Relaxed crystal structures

NaCrGe2O6 (C2/c), relaxed in PBE:
{"group": "C2/c", "cell": {"a": 10.112, "b": 8.926, "c": 5.551, "beta": 108.05}, "sites": [["Na", "4e", 0, 0.1987, 0.25], ["Cr", "4e", 0, 0.589, 0.25], ["Ge", "8f", 0.2111, 0.0964, 0.7773], ["O", "8f", 0.1037, 0.4179, 0.1276], ["O", "8f", 0.1367, 0.0078, 0.9907], ["O", "8f", 0.1409, 0.2754, 0.6976]]}

LiCrSi2O6 (C2/c), relaxed in PBE:
{"group": "C2/c", "cell": {"a": 9.718, "b": 8.662, "c": 5.328, "beta": 110.55}, "sites": [["Li", "4e", 0, 0.2576, 0.25], ["Cr", "4e", 0, 0.9081, 0.25], ["Si", "8f", 0.2981, 0.0917, 0.2634], ["O", "8f", 0.1155, 0.0865, 0.1478], ["O", "8f", 0.37, 0.2614, 0.326], ["O", "8f", 0.3564, 0.9965, 0.0547]]}

NaCrGe2S6 (C2/c), relaxed in PBE:
{"group": "C2/c", "cell": {"a": 12.367, "b": 10.747, "c": 6.646, "beta": 107.94}, "sites": [["Na", "4e", 0, 0.3135, 0.25], ["Cr", "4e", 0, 0.9077, 0.25], ["Ge", "8f", 0.2891, 0.0968, 0.2264], ["S", "8f", 0.0968, 0.0854, 0.1292], ["S", "8f", 0.3575, 0.2835, 0.3425], ["S", "8f", 0.375, 0.0416, 0.9885]]}

NaCrO3 (C2/c), relaxed in PBE:
{"group": "C2/c", "cell": {"a": 10.411, "b": 10.141, "c": 5.4, "beta": 100.63}, "sites": [["Na", "4e", 0, 0.2928, 0.25], ["Na", "4e", 0, 0.9042, 0.25], ["Cr", "8f", 0.2918, 0.0879, 0.2117], ["O", "8f", 0.1306, 0.0959, 0.1612], ["O", "8f", 0.369, 0.2183, 0.3365], ["O", "8f", 0.3433, 0.0479, -0.0812]]}

NaCr3O6 (C2/c), relaxed in PBE:
{"group": "C2/c", "cell": {"a": 10.657, "b": 8.848, "c": 5.393, "beta": 110.4}, "sites": [["Na", "4e", 0, 0.3083, 0.25], ["Cr", "4e", 0, 0.9185, 0.25], ["Cr", "8f", 0.2682, 0.1048, 0.1424], ["O", "8f", 0.0967, 0.0807, 0.1375], ["O", "8f", 0.3485, 0.2848, 0.2233], ["O", "8f", 0.3406, -0.0259, -0.012]]}

NaCrV2O6 (C2/c), relaxed in PBE:
{"group": "C2/c", "cell": {"a": 10.563, "b": 8.978, "c": 5.423, "beta": 111.61}, "sites": [["Na", "4e", 0, 0.3167, 0.25], ["Cr", "4e", 0, 0.9245, 0.25], ["V", "8f", 0.2732, 0.1065, 0.1342], ["O", "8f", 0.0992, 0.0845, 0.1423], ["O", "8f", 0.3535, 0.2829, 0.2347], ["O", "8f", 0.3483, 1.0011, 0.9454]]}

CaNiCr2O6 (C2/c), relaxed in PBE:
{"group": "C2/c", "cell": {"a": 10.012, "b": 9.105, "c": 5.441, "beta": 103.06}, "sites": [["Ca", "4e", 0, 0.2911, 0.25], ["Ni", "4e", 0, 0.9116, 0.25], ["Cr", "8f", 0.2921, 0.095, 0.2159], ["O", "8f", 0.1117, 0.0862, 0.1215], ["O", "8f", 0.3689, 0.2545, 0.3405], ["O", "8f", 0.3571, 0.0487, 0.9356]]}

NaMnCr2O6 (C2/c), relaxed in PBE:
{"group": "C2/c", "cell": {"a": 10.028, "b": 9.202, "c": 5.471, "beta": 104.55}, "sites": [["Na", "4e", 0, 0.2985, 0.25], ["Mn", "4e", 0, 0.9103, 0.25], ["Cr", "8f", 0.2933, 0.0951, 0.2144], ["O", "8f", 0.1095, 0.0783, 0.1158], ["O", "8f", 0.3685, 0.2563, 0.3238], ["O", "8f", 0.3548, 0.0421, 0.9439]]}

LiCrV2O6 (C2/c), relaxed in PBE:
{"group": "C2/c", "cell": {"a": 9.645, "b": 8.925, "c": 5.315, "beta": 101.56}, "sites": [["Li", "4e", 0, 0.2603, 0.25], ["Cr", "4e", 0, 0.9118, 0.25], ["V", "8f", 0.3058, 0.0966, 0.2004], ["O", "8f", 0.112, 0.0793, 0.1174], ["O", "8f", 0.3794, 0.255, 0.3613], ["O", "8f", 0.3611, 0.0657, 0.9037]]}

ScCrV2O6 (C2/c), relaxed in PBE:
{"group": "C2/c", "cell": {"a": 10.047, "b": 8.862, "c": 5.28, "beta": 97.88}, "sites": [["Sc", "4e", 0, 0.2787, 0.25], ["Cr", "4e", 0, 0.9109, 0.25], ["V", "8f", 0.2956, 0.0967, 0.2189], ["O", "8f", 0.1057, 0.0857, 0.1102], ["O", "8f", 0.3895, 0.2545, 0.3876], ["O", "8f", 0.3594, 0.0775, 0.8914]]}

CrVO3 (C2/c), relaxed in PBE:
{"group": "C2/c", "cell": {"a": 9.792, "b": 8.798, "c": 5.174, "beta": 96.73}, "sites": [["Cr", "4e", 0, 0.267, 0.25], ["Cr", "4e", 0, 0.91, 0.25], ["V", "8f", 0.3028, 0.0947, 0.2181], ["O", "8f", 0.108, 0.0884, 0.1104], ["O", "8f", 0.3922, 0.2532, 0.3993], ["O", "8f", 0.3681, 0.0825, 0.8801]]}

YCrV2O6 (C2/c), relaxed in PBE:
{"group": "C2/c", "cell": {"a": 10.142, "b": 8.491, "c": 5.24, "beta": 94.19}, "sites": [["Y", "4e", 0, 0.335, 0.25], ["Cr", "4e", 0, 0.9172, 0.25], ["V", "8f", 0.2641, 0.1097, 0.3085], ["O", "8f", 0.1011, 0.099, 0.094], ["O", "8f", 0.3668, 0.2835, 0.412], ["O", "8f", 0.3618, 0.039, 1.0183]]}
